Relaxed structures from a DFT study of these cases:
- Zn (P63/mmc)
- pseudomorphic Zn on Al(100)

They can include metastable forms and reference structures, such as a clean host or a free molecule. Learned potentials proposed many of the starting structures, and made any amorphous part.

Whole layers (Al9Zn), relaxed in r2SCAN+rVV10 with the first 2 atoms held:
10
Lattice="2.821 0 0 0 2.821 0 0 0 38" pbc="T T F"
Al 0 0 2
Al 1.411 1.411 3.995
Al 0 0 5.991
Al 1.411 1.411 7.974
Al 0 0 9.959
Al 1.411 1.411 11.948
Al 0 0 13.934
Al 1.411 1.411 15.918
Al 0 0 17.938
Zn 1.411 1.411 19.815

Whole layers (Al9Zn), relaxed in PBEsol with the first 2 atoms held:
10
Lattice="2.8386 0 0 0 2.8386 0 0 0 38.2364" pbc="T T F"
Al 0 0 2.012
Al 1.419 1.419 4.02
Al 0 0 6.022
Al 1.419 1.419 8.014
Al 0 0 10.007
Al 1.419 1.419 12.001
Al 0 0 13.997
Al 1.419 1.419 15.991
Al 0 0 18.02
Zn 1.419 1.419 19.897

Whole layers (Al9Zn), relaxed in rev-vdW-DF2 with the first 2 atoms held:
10
Lattice="2.8594 0 0 0 2.8594 0 0 0 38.5172" pbc="T T F"
Al 0 0 2.027
Al 1.43 1.43 4.049
Al 0 0 6.064
Al 1.43 1.43 8.069
Al 0 0 10.072
Al 1.43 1.43 12.076
Al 0 0 14.084
Al 1.43 1.43 16.089
Al 0 0 18.127
Zn 1.43 1.43 20.087

Whole layers (Al9Zn), relaxed in RPBE with the first 2 atoms held:
10
Lattice="2.8748 0 0 0 2.8748 0 0 0 38.725" pbc="T T F"
Al 0 0 2.038
Al 1.437 1.437 4.071
Al 0 0 6.1
Al 1.437 1.437 8.119
Al 0 0 10.136
Al 1.437 1.437 12.155
Al 0 0 14.176
Al 1.437 1.437 16.195
Al 0 0 18.245
Zn 1.437 1.437 20.239

Whole layers (Al9Zn2), relaxed in PBEsol with the first 2 atoms held:
11
Lattice="2.8386 0 0 0 2.8386 0 0 0 38.2364" pbc="T T F"
Al 0 0 2.012
Al 1.419 1.419 4.02
Al 0 0 6.029
Al 1.419 1.419 8.022
Al 0 0 10.018
Al 1.419 1.419 12.02
Al 0 0 14.017
Al 1.419 1.419 16.012
Al 0 0 18.037
Zn 1.419 1.419 19.919
Zn 0 0 21.691

Whole layers (Al9Zn2), relaxed in rev-vdW-DF2 with the first 2 atoms held:
11
Lattice="2.8594 0 0 0 2.8594 0 0 0 38.5172" pbc="T T F"
Al 0 0 2.027
Al 1.43 1.43 4.049
Al 0 0 6.072
Al 1.43 1.43 8.078
Al 0 0 10.083
Al 1.43 1.43 12.097
Al 0 0 14.105
Al 1.43 1.43 16.109
Al 0 0 18.143
Zn 1.43 1.43 20.068
Zn 0 0 21.957

Whole layers (Al9Zn2), relaxed in RPBE with the first 2 atoms held:
11
Lattice="2.8748 0 0 0 2.8748 0 0 0 38.725" pbc="T T F"
Al 0 0 2.038
Al 1.437 1.437 4.071
Al 0 0 6.106
Al 1.437 1.437 8.125
Al 0 0 10.145
Al 1.437 1.437 12.172
Al 0 0 14.194
Al 1.437 1.437 16.212
Al 0 0 18.258
Zn 1.437 1.437 20.224
Zn 0 0 22.203

Whole layers (Al9Zn2), relaxed in r2SCAN+rVV10 with the first 2 atoms held:
11
Lattice="2.821 0 0 0 2.821 0 0 0 38" pbc="T T F"
Al 0 0 2
Al 1.411 1.411 3.995
Al 0 0 5.996
Al 1.411 1.411 7.98
Al 0 0 9.967
Al 1.411 1.411 11.963
Al 0 0 13.951
Al 1.411 1.411 15.94
Al 0 0 17.954
Zn 1.411 1.411 19.836
Zn 0 0 21.616

Whole layers (Al9Zn3), relaxed in PBEsol with the first 2 atoms held:
12
Lattice="2.8386 0 0 0 2.8386 0 0 0 38.2364" pbc="T T F"
Al 0 0 2.012
Al 1.419 1.419 4.02
Al 0 0 6.023
Al 1.419 1.419 8.016
Al 0 0 10.007
Al 1.419 1.419 12
Al 0 0 13.994
Al 1.419 1.419 15.98
Al 0 0 17.994
Zn 1.419 1.419 19.893
Zn 0 0 21.672
Zn 1.419 1.419 23.42

Whole layers (Al9Zn3), relaxed in rev-vdW-DF2 with the first 2 atoms held:
12
Lattice="2.8594 0 0 0 2.8594 0 0 0 38.5172" pbc="T T F"
Al 0 0 2.027
Al 1.43 1.43 4.049
Al 0 0 6.067
Al 1.43 1.43 8.074
Al 0 0 10.079
Al 1.43 1.43 12.085
Al 0 0 14.091
Al 1.43 1.43 16.091
Al 0 0 18.118
Zn 1.43 1.43 20.055
Zn 0 0 21.901
Zn 1.43 1.43 23.77

Whole layers (Al9Zn3), relaxed in RPBE with the first 2 atoms held:
12
Lattice="2.8748 0 0 0 2.8748 0 0 0 38.725" pbc="T T F"
Al 0 0 2.038
Al 1.437 1.437 4.071
Al 0 0 6.101
Al 1.438 1.438 8.12
Al 0 0 10.14
Al 1.438 1.438 12.162
Al 0 0 14.18
Al 1.438 1.438 16.194
Al 0 0 18.234
Zn 1.438 1.438 20.208
Zn 0 0 22.13
Zn 1.438 1.438 24.096

Whole layers (Al9Zn3), relaxed in r2SCAN+rVV10 with the first 2 atoms held:
12
Lattice="2.821 0 0 0 2.821 0 0 0 38" pbc="T T F"
Al 0 0 2
Al 1.411 1.411 3.995
Al 0 0 5.991
Al 1.41 1.41 7.975
Al 2.82 2.82 9.96
Al 1.41 1.41 11.948
Al 2.82 2.82 13.936
Al 1.409 1.409 15.917
Al 2.82 2.82 17.92
Zn 1.409 1.409 19.824
Zn 2.82 2.82 21.615
Zn 1.409 1.409 23.371

Whole layers (Al9Zn), relaxed in r2SCAN+rVV10 with the first 2 atoms held:
10
Lattice="2.821 0 0 0 2.821 0 0 0 38" pbc="T T F"
Al 0 0 2
Al 1.411 1.411 3.995
Al 0 0 5.988
Al 1.411 1.411 7.971
Al 0 0 9.965
Al 1.411 1.411 11.947
Al 0 0 13.926
Al 1.411 1.411 15.93
Zn 0 0 17.843
Al 1.411 1.411 19.797

Whole layers (Al9Zn), relaxed in PBEsol with the first 2 atoms held:
10
Lattice="2.8386 0 0 0 2.8386 0 0 0 38.2364" pbc="T T F"
Al 0 0 2.012
Al 1.419 1.419 4.02
Al 0 0 6.018
Al 1.419 1.419 8.009
Al 0 0 10.01
Al 1.419 1.419 12
Al 0 0 13.985
Al 1.419 1.419 15.996
Zn 0 0 17.9
Al 1.419 1.419 19.851

Whole layers (Al9Zn), relaxed in rev-vdW-DF2 with the first 2 atoms held:
10
Lattice="2.8594 0 0 0 2.8594 0 0 0 38.5172" pbc="T T F"
Al 0 0 2.027
Al 1.43 1.43 4.049
Al 0 0 6.061
Al 1.43 1.43 8.068
Al 0 0 10.082
Al 1.43 1.43 12.084
Al 0 0 14.081
Al 1.43 1.43 16.107
Zn 0 0 18.053
Al 1.43 1.43 20.06

Whole layers (Al9Zn), relaxed in RPBE with the first 2 atoms held:
10
Lattice="2.8748 0 0 0 2.8748 0 0 0 38.725" pbc="T T F"
Al 0 0 2.038
Al 1.437 1.437 4.071
Al 0 0 6.097
Al 1.437 1.437 8.117
Al 0 0 10.146
Al 1.437 1.437 12.163
Al 0 0 14.175
Al 1.437 1.437 16.215
Zn 0 0 18.21
Al 1.437 1.437 20.248
